Relaxed structures: Pm-3m SrTiO3(110) on P-3m1 Rb2PtC2(10-10)

4 cells of SrTiO3(110) on 3 of Rb2PtC2(10-10), with [1-10] along [1-210]; the film is strained by −0.2% and −3.0% in the plane and +1.2% along its normal. The learned potential PET-MAD placed the film on the substrate, for up to three pairs of terminations. DFT then relaxed up to 6 Å on each side of the interface, with the rest of the substrate held and the rest of the film rigid, and the same atoms of each slab alone.

The interface (30 C, 84 O, 15 Pt, 30 Rb, 28 Sr and 28 Ti atoms), relaxed in r2SCAN+rVV10:
215
Lattice="0 5.3518 0 -15.5716 0 0 0 0 56" pbc="T T F"
Rb -13.937 2.676 6.561
Rb -8.747 2.676 6.561
Rb -3.556 2.676 6.561
C -13.824 5.347 7.999
C -12.558 5.347 7.982
Pt -10.598 5.344 7.963
C -8.633 5.347 7.999
C -7.368 5.347 7.982
Pt -5.407 5.344 7.963
C -3.443 5.347 7.999
C -2.177 5.347 7.982
Pt -0.216 5.344 7.963
Rb -11.834 2.674 9.561
Rb -6.643 2.674 9.561
Rb -1.453 2.674 9.561
Rb -14.159 0.001 11.04
Rb -8.969 0.001 11.04
Rb -3.778 0.001 11.04
C -13.611 2.676 12.581
C -12.341 2.676 12.581
Pt -10.381 2.676 12.581
C -8.421 2.676 12.581
C -7.151 2.676 12.581
Pt -5.191 2.676 12.581
C -3.23 2.676 12.581
C -1.96 2.676 12.581
Pt 0 2.676 12.581
Rb -11.848 0 14.126
Rb -6.658 0 14.126
Rb -1.467 0 14.126
Rb -14.104 2.676 15.671
Rb -8.914 2.676 15.671
Rb -3.723 2.676 15.671
C -13.611 0 17.216
C -12.341 0 17.216
Pt -10.381 0 17.216
C -8.421 0 17.216
C -7.151 0 17.216
Pt -5.191 0 17.216
C -3.23 0 17.216
C -1.96 0 17.216
Pt 0 0 17.216
Rb -11.848 2.676 18.761
Rb -6.658 2.676 18.761
Rb -1.467 2.676 18.761
Rb -14.104 0 20.306
Rb -8.914 0 20.306
Rb -3.723 0 20.306
C -13.611 2.676 21.851
C -12.341 2.676 21.851
Pt -10.381 2.676 21.851
C -8.421 2.676 21.851
C -7.151 2.676 21.851
Pt -5.191 2.676 21.851
C -3.23 2.676 21.851
C -1.96 2.676 21.851
Pt 0 2.676 21.851
Rb -11.827 0.005 23.39
Rb -6.672 0.004 23.412
Rb -1.464 0.006 23.415
Rb -14.186 2.7 24.942
Rb -3.697 2.691 24.95
Rb -8.847 2.696 25.02
C -12.297 0.03 26.436
Pt -15.529 0.034 26.519
C -13.568 0.031 26.479
Pt -10.335 0.027 26.472
C -8.376 0.022 26.528
C -7.105 0.019 26.514
Pt -5.141 0.019 26.5
C -3.184 0.024 26.524
C -1.913 0.03 26.525
Rb -12.05 2.717 27.923
Rb -6.31 2.693 28.224
Rb -1.723 2.708 28.245
O -3.898 3.284 30.439
O -7.762 3.301 30.533
O -0.042 3.296 30.502
O -11.696 3.295 30.556
O -5.834 1.527 31.384
O -1.966 1.522 31.366
O -13.647 1.564 31.476
O -9.731 1.586 31.516
Ti -7.787 1.91 31.635
Ti -3.901 1.916 31.569
Ti -0.014 1.911 31.607
Sr -13.657 4.413 31.633
Sr -9.728 4.417 31.596
Ti -11.689 1.904 31.669
Sr -5.825 4.415 31.691
Sr -1.969 4.415 31.696
O -11.69 0.179 32.792
O -7.773 0.201 32.816
O -0.033 0.217 32.829
O -3.895 0.25 32.854
O -3.897 2.914 33.084
O -0.043 2.883 33.131
O -11.703 2.851 33.19
O -7.744 2.869 33.16
O -9.736 4.41 34.344
O -13.64 4.417 34.354
O -5.84 4.415 34.377
O -1.959 4.407 34.378
Ti -11.686 4.475 34.382
Ti -7.793 4.474 34.384
Ti -3.9 4.476 34.39
Ti -0.009 4.474 34.386
Sr -13.653 1.767 34.464
Sr -9.727 1.769 34.458
Sr -5.827 1.764 34.467
Sr -1.965 1.763 34.46
O -11.685 0.488 35.688
O -7.793 0.476 35.702
O -3.897 0.452 35.728
O -0.013 0.468 35.71
O -3.902 3.12 35.804
O -0.003 3.14 35.822
O -11.686 3.168 35.842
O -7.797 3.152 35.832
O -13.633 1.778 37.185
Ti -11.686 1.778 37.185
O -9.74 1.778 37.185
Ti -7.794 1.778 37.185
O -5.847 1.778 37.185
Ti -3.901 1.778 37.185
O -1.954 1.778 37.185
Ti -0.008 1.778 37.185
Sr -13.633 4.454 37.185
Sr -9.74 4.454 37.185
Sr -5.847 4.454 37.185
Sr -1.954 4.454 37.185
O -11.686 0.44 38.581
O -7.794 0.44 38.581
O -3.901 0.44 38.581
O -0.008 0.44 38.581
O -11.686 3.116 38.581
O -7.794 3.116 38.581
O -3.901 3.116 38.581
O -0.008 3.116 38.581
Sr -13.633 1.778 39.977
Sr -9.74 1.778 39.977
Sr -5.847 1.778 39.977
Sr -1.954 1.778 39.977
O -13.633 4.454 39.977
Ti -11.686 4.454 39.977
O -9.74 4.454 39.977
Ti -7.794 4.454 39.977
O -5.847 4.454 39.977
Ti -3.901 4.454 39.977
O -1.954 4.454 39.977
Ti -0.008 4.454 39.977
O -11.686 0.44 41.373
O -7.794 0.44 41.373
O -3.901 0.44 41.373
O -0.008 0.44 41.373
O -11.686 3.116 41.373
O -7.794 3.116 41.373
O -3.901 3.116 41.373
O -0.008 3.116 41.373
O -13.633 1.778 42.769
Ti -11.686 1.778 42.769
O -9.74 1.778 42.769
Ti -7.794 1.778 42.769
O -5.847 1.778 42.769
Ti -3.901 1.778 42.769
O -1.954 1.778 42.769
Ti -0.008 1.778 42.769
Sr -13.633 4.454 42.769
Sr -9.74 4.454 42.769
Sr -5.847 4.454 42.769
Sr -1.954 4.454 42.769
O -11.686 0.44 44.164
O -7.794 0.44 44.164
O -3.901 0.44 44.164
O -0.008 0.44 44.164
O -11.686 3.116 44.164
O -7.794 3.116 44.164
O -3.901 3.116 44.164
O -0.008 3.116 44.164
Sr -13.631 1.799 45.514
Sr -9.738 1.799 45.514
Sr -5.845 1.799 45.514
Sr -1.952 1.799 45.514
O -13.633 4.443 45.563
O -9.74 4.443 45.563
O -5.847 4.443 45.563
O -1.954 4.443 45.563
Ti -11.684 4.508 45.575
Ti -7.791 4.508 45.575
Ti -3.898 4.508 45.575
Ti -0.005 4.508 45.575
O -11.686 2.944 46.815
O -7.793 2.944 46.815
O -3.901 2.944 46.815
O -0.008 2.944 46.815
O -11.685 0.287 47.065
O -7.792 0.287 47.065
O -3.899 0.287 47.065
O -0.006 0.287 47.065
Sr -13.631 4.498 48.304
Sr -9.738 4.498 48.304
Sr -5.845 4.498 48.304
Sr -1.952 4.498 48.304
Ti -11.684 2.015 48.373
Ti -7.792 2.015 48.373
Ti -3.899 2.015 48.373
Ti -0.006 2.015 48.373
O -13.631 1.621 48.516
O -9.738 1.621 48.516
O -5.845 1.621 48.516
O -1.952 1.621 48.516
O -11.684 3.425 49.403
O -7.791 3.425 49.403
O -3.898 3.425 49.403
O -0.005 3.425 49.403

The strained slab of Pm-3m SrTiO3(110) alone (84 O, 28 Sr and 28 Ti atoms), relaxed in r2SCAN+rVV10:
140
Lattice="0 5.3518 0 -15.5716 0 0 0 0 32" pbc="T T F"
O -11.682 3.385 6.589
O -7.789 3.385 6.589
O -3.896 3.386 6.588
O -0.003 3.385 6.589
O -13.629 1.602 7.492
O -9.735 1.603 7.493
O -5.842 1.602 7.491
O -1.95 1.603 7.492
Ti -11.683 1.98 7.624
Ti -7.789 1.98 7.624
Ti -3.897 1.981 7.623
Ti -0.004 1.98 7.624
Sr -13.629 4.468 7.654
Sr -9.736 4.468 7.653
Sr -5.843 4.468 7.654
Sr -1.95 4.468 7.654
O -11.682 0.247 8.883
O -7.789 0.247 8.883
O -3.896 0.248 8.884
O -0.004 0.247 8.884
O -11.684 2.905 9.19
O -7.788 2.905 9.189
O -3.897 2.906 9.189
O -0.003 2.905 9.189
O -13.629 4.421 10.406
O -9.736 4.42 10.405
O -5.843 4.421 10.406
O -1.95 4.42 10.405
Ti -11.684 4.493 10.395
Ti -7.791 4.493 10.395
Ti -3.898 4.493 10.395
Ti -0.005 4.493 10.395
Sr -13.63 1.779 10.461
Sr -9.737 1.779 10.46
Sr -5.843 1.779 10.461
Sr -1.951 1.779 10.46
O -11.682 0.476 11.748
O -7.79 0.475 11.748
O -3.896 0.475 11.749
O -0.004 0.475 11.748
O -11.683 3.155 11.867
O -7.79 3.154 11.867
O -3.897 3.154 11.866
O -0.003 3.154 11.866
O -13.629 1.789 13.2
Ti -11.683 1.789 13.2
O -9.736 1.789 13.2
Ti -7.79 1.789 13.2
O -5.843 1.789 13.2
Ti -3.897 1.789 13.2
O -1.951 1.789 13.2
Ti -0.004 1.789 13.2
Sr -13.629 4.465 13.2
Sr -9.736 4.465 13.2
Sr -5.843 4.465 13.2
Sr -1.951 4.465 13.2
O -11.683 0.451 14.596
O -7.79 0.451 14.596
O -3.897 0.451 14.596
O -0.004 0.451 14.596
O -11.683 3.127 14.596
O -7.79 3.127 14.596
O -3.897 3.127 14.596
O -0.004 3.127 14.596
Sr -13.629 1.789 15.992
Sr -9.736 1.789 15.992
Sr -5.843 1.789 15.992
Sr -1.951 1.789 15.992
O -13.629 4.465 15.992
Ti -11.683 4.465 15.992
O -9.736 4.465 15.992
Ti -7.79 4.465 15.992
O -5.843 4.465 15.992
Ti -3.897 4.465 15.992
O -1.951 4.465 15.992
Ti -0.004 4.465 15.992
O -11.683 0.451 17.388
O -7.79 0.451 17.388
O -3.897 0.451 17.388
O -0.004 0.451 17.388
O -11.683 3.127 17.388
O -7.79 3.127 17.388
O -3.897 3.127 17.388
O -0.004 3.127 17.388
O -13.629 1.789 18.784
Ti -11.683 1.789 18.784
O -9.736 1.789 18.784
Ti -7.79 1.789 18.784
O -5.843 1.789 18.784
Ti -3.897 1.789 18.784
O -1.951 1.789 18.784
Ti -0.004 1.789 18.784
Sr -13.629 4.465 18.784
Sr -9.736 4.465 18.784
Sr -5.843 4.465 18.784
Sr -1.951 4.465 18.784
O -11.683 0.451 20.179
O -7.79 0.451 20.179
O -3.897 0.451 20.179
O -0.004 0.451 20.179
O -11.683 3.127 20.179
O -7.79 3.127 20.179
O -3.897 3.127 20.179
O -0.004 3.127 20.179
Sr -13.627 1.81 21.529
Sr -9.734 1.81 21.529
Sr -5.841 1.81 21.529
Sr -1.948 1.81 21.529
O -13.629 4.454 21.578
Ti -11.68 4.519 21.589
O -9.736 4.454 21.578
Ti -7.787 4.519 21.589
O -5.843 4.454 21.578
Ti -3.895 4.519 21.589
O -1.95 4.454 21.578
Ti -0.002 4.519 21.589
O -11.683 2.955 22.83
O -7.79 2.955 22.83
O -3.897 2.955 22.83
O -0.004 2.955 22.83
O -11.681 0.298 23.08
O -7.789 0.298 23.08
O -3.896 0.298 23.08
O -0.003 0.298 23.08
Sr -13.627 4.509 24.319
Sr -9.734 4.509 24.319
Sr -5.841 4.509 24.319
Sr -1.948 4.509 24.319
Ti -11.681 2.026 24.388
Ti -7.788 2.026 24.388
Ti -3.895 2.026 24.388
Ti -0.002 2.026 24.388
O -13.627 1.632 24.53
O -9.734 1.632 24.53
O -5.842 1.632 24.53
O -1.948 1.632 24.53
O -11.68 3.436 25.418
O -7.787 3.436 25.418
O -3.894 3.436 25.418
O -0.001 3.436 25.418
